Relaxed structures: Pnma LaBO3(011) on P42/mnm ZnF2(101)

1 cell of LaBO3(011) on 2 of ZnF2(101), with [100] along [10-1]; the film is strained by −3.0% and −3.4% in the plane and +2.4% along its normal. The learned potential PET-MAD placed the film on the substrate, for up to three pairs of terminations. DFT then relaxed up to 6 Å on each side of the interface, with the rest of the substrate held and the rest of the film rigid, and the same atoms of each slab alone.

The interface (20 B, 56 F, 20 La, 60 O and 28 Zn atoms), relaxed in r2SCAN+rVV10:
184
Lattice="0 5.6338 0 -9.3659 0 0 0 0 53.76" pbc="T T F"
F -8.426 0.797 6.97
F -3.743 0.797 6.97
F -7.968 3.614 6.968
F -3.285 3.614 6.968
Zn -7.171 2.051 7.754
Zn -2.488 2.051 7.754
Zn -9.223 4.866 7.758
Zn -4.54 4.866 7.758
F -6.097 0.369 8.428
F -1.415 0.369 8.428
F -5.611 3.182 8.428
F -0.928 3.182 8.428
F -7.942 1.882 9.599
F -3.259 1.882 9.599
F -8.449 4.696 9.599
F -3.766 4.696 9.599
Zn -6.991 0.238 10.294
Zn -2.308 0.238 10.294
Zn -4.719 3.054 10.296
Zn -0.036 3.054 10.296
F -5.601 1.421 11.089
F -0.918 1.421 11.089
F -6.107 4.24 11.088
F -1.424 4.24 11.088
F -7.948 0.152 12.119
F -3.265 0.152 12.119
F -8.443 2.969 12.119
F -3.76 2.969 12.119
Zn -4.683 1.331 12.907
Zn 0 1.331 12.907
Zn -7.024 4.148 12.907
Zn -2.341 4.148 12.907
F -6.101 2.51 13.696
F -1.418 2.51 13.696
F -5.606 5.327 13.696
F -0.923 5.327 13.696
F -8.443 1.228 14.723
F -3.76 1.228 14.723
F -7.948 4.045 14.723
F -3.265 4.045 14.723
Zn -7.024 2.407 15.511
Zn -2.341 2.407 15.511
Zn -4.683 5.224 15.511
Zn 0 5.224 15.511
F -6.101 0.769 16.299
F -1.418 0.769 16.299
F -5.606 3.585 16.299
F -0.923 3.585 16.299
F -7.948 2.304 17.326
F -3.265 2.304 17.326
F -8.443 5.121 17.326
F -3.76 5.121 17.326
Zn -7.024 0.665 18.114
Zn -2.341 0.665 18.114
Zn -4.683 3.482 18.114
Zn 0 3.482 18.114
F -5.606 1.844 18.903
F -0.923 1.844 18.903
F -6.101 4.661 18.903
F -1.418 4.661 18.903
F -7.936 0.588 19.942
F -3.747 3.461 19.943
F -3.202 0.618 19.972
F -8.482 3.385 19.973
Zn -0.016 1.706 20.742
Zn -4.629 1.825 20.689
Zn -7.087 4.578 20.727
Zn -2.252 4.621 20.749
F -5.577 0.131 21.327
F -6.13 2.941 21.435
F -1.465 2.891 21.423
F -0.809 0.085 21.527
F -3.794 1.69 22.592
F -3.224 4.46 22.59
F -8.479 1.767 22.663
F -7.86 4.56 22.693
Zn -4.723 5.592 23.087
Zn -6.925 2.778 23.289
Zn -2.202 2.79 23.274
Zn -9.128 0.144 23.684
F -6.162 1.069 23.877
F -5.599 4.028 23.909
F -0.958 4.151 23.923
F -1.489 1.168 23.964
O -8.721 0.413 25.706
O -4.037 4.576 26.018
La -6.342 5.283 26.01
La -1.821 5.327 26.008
O -7.605 3.357 26.519
O -5.328 1.684 26.616
O -2.909 1.724 26.572
O -0.661 3.377 26.638
B -8.747 0.576 27.116
B -4.108 1.666 27.203
B -8.794 3.407 27.185
B -4.05 4.469 27.391
O -0.545 0.579 27.823
O -7.605 0.538 27.862
O -5.242 4.482 28.058
O -2.894 4.536 28.116
O -4.093 1.645 28.61
O -8.747 3.422 28.594
La -1.766 2.489 28.746
La -6.457 2.505 28.75
La -8.874 5.261 30.209
La -4.189 5.39 30.241
O -1.805 0.582 30.411
O -6.51 4.44 30.41
O -7.832 1.718 30.908
O -3.149 3.347 30.912
O -5.477 1.62 30.996
O -0.794 3.356 31.005
B -6.685 1.606 31.633
B -2.003 3.421 31.639
B -1.85 0.604 31.792
B -6.533 4.424 31.787
O -3.057 0.596 32.433
O -7.74 4.486 32.423
O -0.703 0.491 32.514
O -5.385 4.5 32.511
O -6.714 1.628 33.015
O -2.037 3.427 33.02
La -4.348 2.47 33.219
La -9.032 2.563 33.208
La -2.109 5.284 34.663
La -6.792 5.377 34.654
O -4.427 0.582 34.856
O -9.102 4.42 34.852
O -8.079 1.62 35.443
O -1.068 1.718 35.355
O -5.752 3.347 35.359
O -3.396 3.356 35.452
B -9.288 1.606 36.08
B -4.605 3.421 36.085
B -4.452 0.604 36.239
B -9.135 4.424 36.233
O -5.659 0.596 36.88
O -0.977 4.486 36.869
O -3.305 0.491 36.961
O -7.987 4.5 36.957
O -9.316 1.628 37.462
O -4.64 3.427 37.467
La -6.95 2.47 37.666
La -2.268 2.563 37.655
La -4.711 5.284 39.11
La -0.028 5.377 39.101
O -7.03 0.582 39.303
O -2.339 4.42 39.299
O -3.671 1.718 39.802
O -8.354 3.347 39.805
O -1.316 1.62 39.889
O -5.999 3.356 39.898
B -2.524 1.606 40.527
B -7.207 3.421 40.532
B -7.055 0.604 40.686
B -2.372 4.424 40.68
O -8.261 0.596 41.326
O -3.579 4.486 41.316
O -5.907 0.491 41.407
O -1.224 4.5 41.404
O -2.557 1.632 41.906
O -7.241 3.409 41.911
La -0.185 2.453 42.117
La -4.867 2.579 42.105
La -7.293 5.311 43.562
La -2.611 5.352 43.562
O -0.266 0.559 43.726
O -4.946 4.46 43.721
O -6.21 1.721 44.315
O -1.528 3.31 44.324
O -3.86 1.658 44.363
O -8.544 3.374 44.369
B -0.284 0.593 45.133
B -5.052 1.651 45.05
B -0.369 3.379 45.059
B -4.965 4.433 45.127
O -1.512 0.574 45.721
O -6.193 4.459 45.714
O -8.445 0.579 45.758
O -3.76 4.453 45.752
La -2.691 2.475 46.325
La -7.373 2.555 46.324
O -5.061 1.773 46.412
O -0.376 3.254 46.42

The strained slab of Pnma LaBO3(011) alone (20 B, 20 La and 60 O atoms), relaxed in r2SCAN+rVV10:
100
Lattice="0 5.6338 0 -9.3659 0 0 0 0 33.6" pbc="T T F"
O -8.58 0.521 6.565
O -3.897 4.668 6.559
La -6.267 5.371 6.654
La -1.583 5.453 6.653
O -5.193 1.722 7.184
O -2.765 1.734 7.231
O -7.449 3.455 7.237
O -0.511 3.468 7.186
B -3.993 1.708 7.819
B -8.677 3.485 7.823
B -8.588 0.64 7.93
B -3.904 4.55 7.923
O -0.408 0.642 8.622
O -5.09 4.549 8.617
O -7.429 0.567 8.665
O -2.745 4.622 8.658
O -4.017 1.72 9.223
O -8.703 3.479 9.227
La -6.352 2.616 9.398
La -1.669 2.573 9.398
La -8.776 5.346 10.871
La -4.091 5.475 10.86
O -6.402 4.511 11.049
O -1.72 0.666 11.053
O -7.734 1.798 11.549
O -5.379 1.701 11.637
O -3.051 3.428 11.553
O -0.696 3.437 11.646
B -6.587 1.686 12.274
B -1.905 3.502 12.279
B -1.752 0.685 12.433
B -6.435 4.504 12.427
O -2.959 0.676 13.073
O -7.642 4.566 13.063
O -0.604 0.571 13.155
O -5.287 4.58 13.152
O -6.615 1.709 13.656
O -1.939 3.507 13.661
La -8.934 2.644 13.849
La -4.249 2.55 13.86
La -2.01 5.365 15.304
La -6.694 5.458 15.295
O -4.329 0.662 15.497
O -9.004 4.501 15.493
O -0.97 1.798 15.996
O -5.653 3.428 15.999
O -7.981 1.701 16.083
O -3.298 3.437 16.092
B -9.189 1.686 16.721
B -4.507 3.502 16.726
B -4.354 0.685 16.88
B -9.037 4.504 16.874
O -5.561 0.676 17.52
O -0.878 4.566 17.51
O -3.207 0.571 17.602
O -7.889 4.58 17.598
O -9.218 1.709 18.103
O -4.541 3.507 18.108
La -6.852 2.55 18.307
La -2.17 2.644 18.296
La -9.296 5.458 19.742
La -4.613 5.365 19.75
O -6.931 0.662 19.944
O -2.24 4.501 19.94
O -3.572 1.798 20.443
O -8.256 3.428 20.446
O -1.218 1.701 20.53
O -5.9 3.437 20.539
B -2.426 1.686 21.167
B -7.109 3.502 21.173
B -6.956 0.685 21.326
B -2.273 4.504 21.321
O -5.809 0.571 22.048
O -8.163 0.676 21.967
O -3.481 4.566 21.957
O -1.125 4.58 22.045
O -2.459 1.712 22.546
O -7.143 3.49 22.551
La -4.769 2.659 22.746
La -0.087 2.533 22.758
La -7.194 5.391 24.203
La -2.513 5.433 24.203
O -0.168 0.64 24.366
O -4.848 4.54 24.361
O -3.762 1.738 25.004
O -6.112 1.802 24.956
O -1.43 3.391 24.965
O -8.446 3.455 25.01
B -4.954 1.731 25.691
B -0.271 3.46 25.7
B -0.186 0.674 25.773
B -4.867 4.513 25.768
O -8.347 0.66 26.399
O -1.414 0.655 26.362
O -6.095 4.54 26.355
O -3.662 4.534 26.393
La -7.275 2.635 26.965
La -2.593 2.555 26.965
O -4.963 1.854 27.053
O -0.278 3.334 27.061
